Relaxed structures: Fm-3m SrCl2(110) on R-3m KBiS2(10-14)

3 cells of SrCl2(110) on 3 of KBiS2(10-14), with [1-1-2] along [20-2-1]; the film is strained by +2.6% and +2.2% in the plane and −2.3% along its normal. The learned potential PET-MAD placed the film on the substrate, for up to three pairs of terminations. DFT then relaxed up to 6 Å on each side of the interface, with the rest of the substrate held and the rest of the film rigid, and the same atoms of each slab alone.

The interface (21 Bi, 48 Cl, 21 K, 42 S and 24 Sr atoms), relaxed in r2SCAN+rVV10:
156
Lattice="0 8.7516 0 -12.3236 0 0 0 0 51.2" pbc="T T F"
K -12.32 5.927 6.61
K -8.212 5.927 6.61
K -4.104 5.927 6.61
S -10.271 8.368 6.713
S -6.163 8.368 6.713
S -2.055 8.368 6.713
Bi -8.219 1.424 6.905
Bi -4.111 1.424 6.905
Bi -0.003 1.424 6.905
S -10.269 3.549 6.959
S -6.161 3.549 6.959
S -2.053 3.549 6.959
S -12.321 1.493 9.512
S -8.214 1.493 9.512
S -4.106 1.493 9.512
Bi -10.268 3.572 9.633
Bi -6.16 3.572 9.633
Bi -2.052 3.572 9.633
K -10.266 7.834 9.765
K -6.158 7.834 9.765
K -2.05 7.834 9.765
S -12.322 5.46 9.854
S -8.214 5.46 9.854
S -4.106 5.46 9.854
S -10.27 3.449 12.613
S -6.162 3.449 12.613
S -2.054 3.449 12.613
K -8.216 1.039 12.756
K -4.108 1.039 12.756
K 0 1.039 12.756
Bi -8.216 5.415 12.756
Bi -4.108 5.415 12.756
Bi 0 5.415 12.756
S -10.27 7.381 12.899
S -6.162 7.381 12.899
S -2.054 7.381 12.899
S -8.216 5.377 15.602
S -4.108 5.377 15.602
S 0 5.377 15.602
K -10.27 2.967 15.746
K -6.162 2.967 15.746
K -2.054 2.967 15.746
Bi -10.27 7.343 15.746
Bi -6.162 7.343 15.746
Bi -2.054 7.343 15.746
S -8.216 0.557 15.889
S -4.108 0.557 15.889
S 0 0.557 15.889
S -10.27 7.305 18.592
S -6.162 7.305 18.592
S -2.054 7.305 18.592
Bi -8.216 0.519 18.735
Bi -4.108 0.519 18.735
Bi 0 0.519 18.735
K -8.216 4.895 18.735
K -4.108 4.895 18.735
K 0 4.895 18.735
S -10.27 2.486 18.878
S -6.162 2.486 18.878
S -2.054 2.486 18.878
S -12.319 0.475 21.626
S -4.109 0.486 21.621
K -6.175 6.852 21.616
S -8.231 0.497 21.668
Bi -10.286 2.415 21.808
Bi -2.051 2.388 21.811
K -10.244 6.841 21.836
K -2.068 6.876 21.778
Bi -6.171 2.342 21.852
S -8.209 4.407 21.901
S -0.019 4.484 21.901
S -4.102 4.441 22.029
S -1.997 2.415 24.459
S -10.379 2.482 24.499
Bi -0.098 4.373 24.538
Bi -8.111 4.498 24.555
Bi -4.151 4.62 24.637
S -6.176 6.351 24.553
S -6.15 2.337 24.659
K -4.124 0.09 24.849
K -12.204 0.016 24.905
S -2.159 6.485 24.891
S -10.174 6.177 24.962
K -8.342 0.002 25.062
Cl -3.138 1.601 27.665
Cl -9.075 1.651 27.653
Cl -7.306 4.619 27.693
Cl -0.904 4.576 27.679
Cl -5.15 7.676 27.698
Sr -10.285 4.872 27.818
Cl -11.529 7.671 27.77
Sr -6.139 1.837 27.885
Sr -2.137 7.407 27.897
Sr -10.269 0.347 30.078
Sr -2.029 3.127 30.059
Cl -11.247 3.199 30.086
Cl -5.102 3.284 30.132
Cl -9.228 6.24 30.122
Sr -6.18 6.168 30.074
Cl -7.178 0.288 30.163
Cl -1.059 0.314 30.163
Cl -3.119 6.008 30.159
Cl -3.093 1.737 32.515
Cl -9.23 1.774 32.515
Sr -6.161 1.754 32.514
Sr -10.268 4.671 32.514
Cl -7.201 4.654 32.515
Cl -1.014 4.692 32.515
Cl -11.309 7.571 32.515
Cl -5.122 7.609 32.515
Sr -2.053 7.588 32.514
Sr -10.268 0.295 34.919
Cl -7.201 0.278 34.92
Cl -1.014 0.316 34.919
Cl -11.309 3.195 34.92
Cl -5.122 3.233 34.919
Sr -2.053 3.212 34.919
Sr -6.161 6.129 34.919
Cl -3.093 6.112 34.92
Cl -9.23 6.15 34.919
Cl -3.093 1.737 37.325
Cl -9.23 1.774 37.324
Sr -6.161 1.754 37.324
Sr -10.268 4.671 37.324
Cl -7.201 4.654 37.325
Cl -1.014 4.692 37.324
Cl -11.309 7.571 37.325
Cl -5.122 7.609 37.324
Sr -2.053 7.588 37.324
Sr -10.268 0.295 39.728
Cl -7.201 0.278 39.729
Cl -1.014 0.316 39.729
Cl -11.309 3.195 39.729
Cl -5.122 3.233 39.729
Sr -2.053 3.212 39.728
Sr -6.161 6.129 39.728
Cl -3.093 6.112 39.729
Cl -9.23 6.15 39.729
Cl -3.112 1.711 42.09
Cl -9.212 1.803 42.087
Cl -7.22 4.628 42.09
Cl -0.996 4.72 42.087
Cl -11.328 7.545 42.09
Cl -5.104 7.638 42.087
Sr -6.161 1.756 42.249
Sr -10.269 4.673 42.249
Sr -2.053 7.59 42.249
Sr -10.273 0.3 44.279
Sr -2.057 3.218 44.279
Sr -6.165 6.135 44.279
Cl -7.244 0.222 44.587
Cl -0.973 0.381 44.59
Cl -11.351 3.139 44.587
Cl -5.081 3.298 44.59
Cl -3.136 6.056 44.587
Cl -9.189 6.215 44.59

The strained slab of Fm-3m SrCl2(110) alone (48 Cl and 24 Sr atoms), relaxed in r2SCAN+rVV10:
72
Lattice="0 8.7516 0 -12.3236 0 0 0 0 30.24" pbc="T T F"
Cl -3.137 1.68 6.654
Cl -9.19 1.838 6.653
Cl -7.245 4.597 6.654
Cl -0.975 4.755 6.653
Cl -11.352 7.514 6.654
Cl -5.082 7.673 6.653
Sr -6.165 1.759 6.961
Sr -10.273 4.677 6.961
Sr -2.058 7.594 6.961
Sr -10.268 0.298 8.991
Sr -2.053 3.215 8.991
Sr -6.161 6.132 8.991
Cl -7.22 0.253 9.152
Cl -0.996 0.346 9.154
Cl -11.328 3.17 9.152
Cl -5.104 3.263 9.154
Cl -3.112 6.087 9.152
Cl -9.212 6.18 9.154
Cl -3.093 1.737 11.513
Cl -9.23 1.774 11.512
Sr -6.161 1.754 11.512
Sr -10.268 4.671 11.512
Cl -7.201 4.654 11.513
Cl -1.014 4.692 11.512
Cl -11.309 7.571 11.513
Cl -5.122 7.609 11.512
Sr -2.053 7.588 11.512
Sr -10.268 0.295 13.916
Cl -7.201 0.278 13.917
Cl -1.014 0.316 13.917
Cl -11.309 3.195 13.917
Cl -5.122 3.233 13.917
Sr -2.053 3.212 13.916
Sr -6.161 6.129 13.916
Cl -3.093 6.112 13.917
Cl -9.23 6.15 13.917
Cl -3.093 1.737 16.322
Cl -9.23 1.774 16.322
Sr -6.161 1.754 16.321
Sr -10.268 4.671 16.321
Cl -7.201 4.654 16.322
Cl -1.014 4.692 16.322
Cl -11.309 7.571 16.322
Cl -5.122 7.609 16.322
Sr -2.053 7.588 16.321
Sr -10.268 0.295 18.726
Cl -7.201 0.278 18.727
Cl -1.014 0.316 18.726
Cl -11.309 3.195 18.727
Cl -5.122 3.233 18.726
Sr -2.053 3.212 18.726
Sr -6.161 6.129 18.726
Cl -3.093 6.112 18.727
Cl -9.23 6.15 18.726
Cl -3.112 1.711 21.087
Cl -9.212 1.803 21.085
Cl -7.22 4.628 21.087
Cl -0.996 4.72 21.085
Cl -11.328 7.545 21.087
Cl -5.104 7.638 21.085
Sr -6.161 1.756 21.247
Sr -10.269 4.673 21.247
Sr -2.053 7.59 21.247
Sr -10.273 0.3 23.277
Sr -2.057 3.218 23.277
Sr -6.165 6.135 23.277
Cl -7.244 0.222 23.585
Cl -0.973 0.381 23.588
Cl -11.351 3.139 23.585
Cl -5.081 3.298 23.588
Cl -3.136 6.056 23.585
Cl -9.189 6.215 23.588
